Relaxed structures: Ru(0001) on ZrO2(101) (tetragonal zirconia structure)

The metal film is strained to fit the substrate, and the learned potential PET-MAD placed it. DFT then relaxed the substrate's upper half and the film's two nearest planes, with the rest of the film rigid.

The substrate's slab alone (24 O and 12 Zr atoms), relaxed in r2SCAN+rVV10:
36
Lattice="0 -7.187 0 6.3211 -3.5935 0 0 0 26.9056" pbc="T T F"
O 5.3 -8.796 5.5
O 5.3 -5.202 5.5
O 1.806 -7.143 5.751
O 1.806 -3.549 5.751
Zr 0.832 -5.314 6.36
Zr 0.832 -1.721 6.36
Zr 4.074 -7.261 6.455
Zr 4.074 -3.667 6.455
O 3.239 -8.99 7.049
O 3.239 -5.397 7.049
O 5.955 -7.078 7.276
O 5.955 -3.484 7.276
O 1.065 -5.293 8.438
O 1.065 -1.7 8.438
O 3.822 -7.187 8.737
O 3.822 -3.594 8.737
Zr 6.129 -7.187 9.327
Zr 2.968 -5.39 9.327
Zr 6.129 -3.594 9.327
Zr 2.968 -1.797 9.327
O 5.237 -8.98 9.935
O 5.237 -5.387 9.935
O 1.702 -7.09 10.213
O 1.702 -3.496 10.213
O 3.123 -8.877 11.379
O 3.123 -5.284 11.379
O 5.86 -7.188 11.605
O 5.86 -3.595 11.605
Zr 5.006 -9.043 12.194
Zr 5.006 -5.45 12.194
Zr 1.926 -7.122 12.296
Zr 1.926 -3.528 12.296
O 0.958 -5.35 12.909
O 0.958 -1.756 12.909
O 3.789 -7.02 13.143
O 3.789 -3.426 13.143

The strained film alone (28 Ru atoms), relaxed in r2SCAN+rVV10:
28
Lattice="0 -7.187 0 6.3211 -3.5935 0 0 0 26.9056" pbc="T T F"
Ru 6.073 -7.584 15.533
Ru 3.364 -7.071 15.533
Ru 0.655 -6.558 15.533
Ru 5.17 -5.018 15.533
Ru 2.461 -4.504 15.533
Ru 4.267 -2.451 15.533
Ru 1.558 -1.937 15.533
Ru 4.573 -8.091 17.563
Ru 1.864 -7.578 17.563
Ru 3.67 -5.524 17.563
Ru 0.961 -5.011 17.563
Ru 5.476 -3.471 17.563
Ru 2.767 -2.958 17.563
Ru 0.058 -2.444 17.562
Ru 6.071 -7.585 19.669
Ru 3.362 -7.072 19.669
Ru 0.653 -6.558 19.669
Ru 5.168 -5.018 19.669
Ru 2.459 -4.505 19.669
Ru 4.265 -2.451 19.669
Ru 1.556 -1.938 19.669
Ru 4.566 -8.098 21.796
Ru 1.857 -7.585 21.796
Ru 3.663 -5.531 21.796
Ru 0.954 -5.018 21.796
Ru 5.469 -3.478 21.796
Ru 2.76 -2.965 21.796
Ru 0.051 -2.451 21.796
